Relaxed structures: Pmmn CuTe(001) on F-43m GaSb(110)

8 cells of CuTe(001) on 4 of GaSb(110), with [1-20] along [1-10]; the film is strained by +4.1% and −0.4% in the plane and −2.4% along its normal. The learned potential PET-MAD placed the film on the substrate, for up to three pairs of terminations. DFT then relaxed up to 6 Å on each side of the interface, with the rest of the substrate held and the rest of the film rigid, and the same atoms of each slab alone.

The interface (32 Cu, 44 Ga, 44 Sb and 32 Te atoms), relaxed in r2SCAN+rVV10:
152
Lattice="-8.6404 0 0 -4.3202 -12.2194 0 0 0 50.4" pbc="T T F"
Sb -10.806 -10.483 7.24
Sb -6.486 -10.483 7.24
Sb -6.486 -4.373 7.24
Sb -2.166 -4.373 7.24
Ga -8.648 -11.761 8.02
Ga -4.328 -11.761 8.02
Ga -8.648 -5.651 8.02
Ga -4.328 -5.651 8.02
Ga -10.796 -9.193 9.577
Ga -6.476 -9.193 9.577
Ga -6.476 -3.083 9.577
Ga -2.156 -3.083 9.577
Sb -8.637 -7.652 9.705
Sb -4.317 -7.652 9.705
Sb -8.637 -1.542 9.705
Sb -4.317 -1.542 9.705
Ga -8.637 -12.205 11.848
Ga -4.317 -12.205 11.848
Sb -10.797 -10.667 11.812
Sb -6.477 -10.667 11.812
Ga -8.637 -6.095 11.848
Ga -4.317 -6.095 11.848
Sb -6.477 -4.557 11.812
Sb -2.157 -4.557 11.812
Ga -10.801 -9.165 13.994
Ga -6.48 -9.165 13.994
Sb -8.64 -7.637 13.994
Sb -4.32 -7.637 13.994
Ga -6.48 -3.055 13.994
Ga -2.16 -3.055 13.994
Sb -8.64 -1.527 13.994
Sb -4.32 -1.527 13.994
Sb -10.8 -10.692 16.154
Sb -6.48 -10.692 16.154
Ga -8.64 -6.11 16.154
Ga -4.32 -6.11 16.154
Sb -6.48 -4.582 16.154
Sb -2.16 -4.582 16.154
Ga -4.32 0 16.154
Ga 0 0 16.154
Ga -10.801 -9.165 18.314
Ga -6.48 -9.165 18.314
Sb -8.64 -7.637 18.314
Sb -4.32 -7.637 18.314
Ga -6.48 -3.055 18.314
Ga -2.16 -3.055 18.314
Sb -8.64 -1.527 18.314
Sb -4.32 -1.527 18.314
Sb -10.8 -10.692 20.474
Sb -6.48 -10.692 20.474
Ga -8.64 -6.11 20.474
Ga -4.32 -6.11 20.474
Sb -6.48 -4.582 20.474
Sb -2.16 -4.582 20.474
Ga -4.32 0 20.474
Ga 0 0 20.474
Ga -10.801 -9.165 22.634
Ga -6.48 -9.165 22.634
Sb -8.64 -7.637 22.634
Sb -4.32 -7.637 22.634
Ga -6.48 -3.055 22.634
Ga -2.16 -3.055 22.634
Sb -8.64 -1.527 22.634
Sb -4.32 -1.527 22.634
Ga -12.952 -12.21 24.778
Ga -8.634 -12.212 24.777
Sb -10.793 -10.679 24.801
Sb -6.473 -10.68 24.796
Ga -8.658 -6.105 24.776
Ga -4.337 -6.102 24.776
Sb -6.499 -4.577 24.798
Sb -2.175 -4.576 24.796
Sb -4.33 -7.656 26.928
Sb -8.66 -7.65 26.934
Sb -8.642 -1.563 26.918
Sb -4.324 -1.58 26.907
Ga -10.824 -9.202 27.012
Ga -6.506 -9.188 26.992
Ga -6.479 -3.108 27.01
Ga -2.146 -3.106 27.005
Ga -8.758 -11.808 28.583
Ga -4.431 -11.796 28.611
Ga -8.575 -5.662 28.641
Ga -4.242 -5.662 28.623
Sb -10.907 -10.503 29.331
Sb -6.606 -10.497 29.3
Sb -6.401 -4.364 29.359
Sb -2.09 -4.342 29.365
Te -4.204 -2.395 32.642
Te -0.389 -0.831 32.646
Te -9.525 -11.53 32.73
Te -10.653 -8.466 32.724
Te -6.9 -6.971 32.705
Te -8.041 -3.912 32.714
Te -5.739 -9.986 32.784
Te -3.159 -5.455 32.752
Cu -6.122 -3.126 34.285
Cu -2.287 -1.642 34.265
Cu -7.117 -0.115 34.301
Cu -7.656 -10.767 34.368
Cu -3.887 -9.218 34.405
Cu -8.769 -7.721 34.365
Cu -5.023 -6.204 34.378
Cu -9.914 -4.638 34.362
Cu -4.693 -0.94 34.836
Cu -5.225 -11.634 34.868
Cu -10.11 -9.991 34.873
Cu -6.344 -8.448 34.904
Cu -2.562 -6.986 34.892
Cu -7.454 -5.429 34.851
Cu -3.703 -3.806 34.864
Cu -8.528 -2.329 34.85
Te -11.991 -10.806 36.488
Te -8.222 -9.254 36.511
Te -4.454 -7.707 36.532
Te -9.331 -6.179 36.5
Te -5.571 -4.65 36.482
Te -1.772 -3.122 36.49
Te -6.613 -1.614 36.476
Te -2.832 -0.107 36.477
Te -9.591 -11.535 39.788
Te -5.811 -10.008 39.788
Te -10.671 -8.48 39.788
Te -6.891 -6.953 39.788
Te -3.111 -5.426 39.788
Te -7.971 -3.898 39.788
Te -4.191 -2.371 39.788
Te -0.411 -0.843 39.788
Cu -7.7 -10.767 41.406
Cu -3.92 -9.239 41.406
Cu -8.78 -7.712 41.406
Cu -5 -6.184 41.406
Cu -9.86 -4.657 41.406
Cu -6.08 -3.13 41.406
Cu -2.299 -1.602 41.406
Cu -7.16 -0.075 41.406
Cu -5.275 -11.539 41.92
Cu -10.135 -10.012 41.92
Cu -6.355 -8.485 41.92
Cu -2.575 -6.957 41.92
Cu -7.435 -5.43 41.92
Cu -3.655 -3.902 41.92
Cu -8.515 -2.375 41.92
Cu -4.735 -0.847 41.92
Te -12.026 -10.776 43.549
Te -8.246 -9.249 43.549
Te -4.466 -7.721 43.549
Te -9.326 -6.194 43.549
Te -5.546 -4.666 43.549
Te -1.766 -3.139 43.549
Te -6.626 -1.612 43.549
Te -2.846 -0.084 43.549

The strained slab of Pmmn CuTe(001) alone (32 Cu and 32 Te atoms), relaxed in r2SCAN+rVV10:
64
Lattice="-8.6404 0 0 -4.3202 -12.2194 0 0 0 24" pbc="T T F"
Te -9.598 -11.539 6.57
Te -5.817 -10.011 6.57
Te -10.678 -8.484 6.57
Te -6.897 -6.957 6.57
Te -3.117 -5.429 6.57
Te -7.978 -3.902 6.57
Te -4.197 -2.374 6.57
Te -0.417 -0.847 6.57
Cu -7.707 -10.775 8.204
Cu -3.927 -9.248 8.204
Cu -8.787 -7.721 8.204
Cu -5.007 -6.193 8.204
Cu -9.867 -4.666 8.204
Cu -6.087 -3.138 8.204
Cu -2.307 -1.611 8.204
Cu -7.167 -0.084 8.204
Cu -5.277 -11.538 8.725
Cu -10.137 -10.011 8.725
Cu -6.357 -8.483 8.725
Cu -2.577 -6.956 8.725
Cu -7.437 -5.429 8.725
Cu -3.657 -3.901 8.725
Cu -8.517 -2.374 8.725
Cu -4.737 -0.846 8.725
Te -12.027 -10.775 10.346
Te -8.247 -9.248 10.346
Te -4.467 -7.72 10.346
Te -9.327 -6.193 10.346
Te -5.547 -4.665 10.346
Te -1.766 -3.138 10.346
Te -6.627 -1.61 10.346
Te -2.847 -0.083 10.346
Te -9.595 -11.537 13.492
Te -5.815 -10.01 13.492
Te -10.675 -8.482 13.492
Te -6.895 -6.955 13.492
Te -3.115 -5.428 13.492
Te -7.975 -3.9 13.492
Te -4.195 -2.373 13.492
Te -0.415 -0.845 13.492
Cu -7.704 -10.769 15.11
Cu -3.924 -9.241 15.11
Cu -8.784 -7.714 15.11
Cu -5.004 -6.186 15.11
Cu -9.864 -4.659 15.11
Cu -6.084 -3.132 15.11
Cu -2.303 -1.604 15.11
Cu -7.164 -0.077 15.11
Cu -5.279 -11.541 15.624
Cu -10.139 -10.014 15.624
Cu -6.359 -8.487 15.624
Cu -2.579 -6.959 15.624
Cu -7.439 -5.432 15.624
Cu -3.659 -3.904 15.624
Cu -8.519 -2.377 15.624
Cu -4.739 -0.849 15.624
Te -12.03 -10.778 17.253
Te -8.25 -9.251 17.253
Te -4.47 -7.723 17.253
Te -9.33 -6.196 17.253
Te -5.55 -4.668 17.253
Te -1.77 -3.141 17.253
Te -6.63 -1.614 17.253
Te -2.85 -0.086 17.253
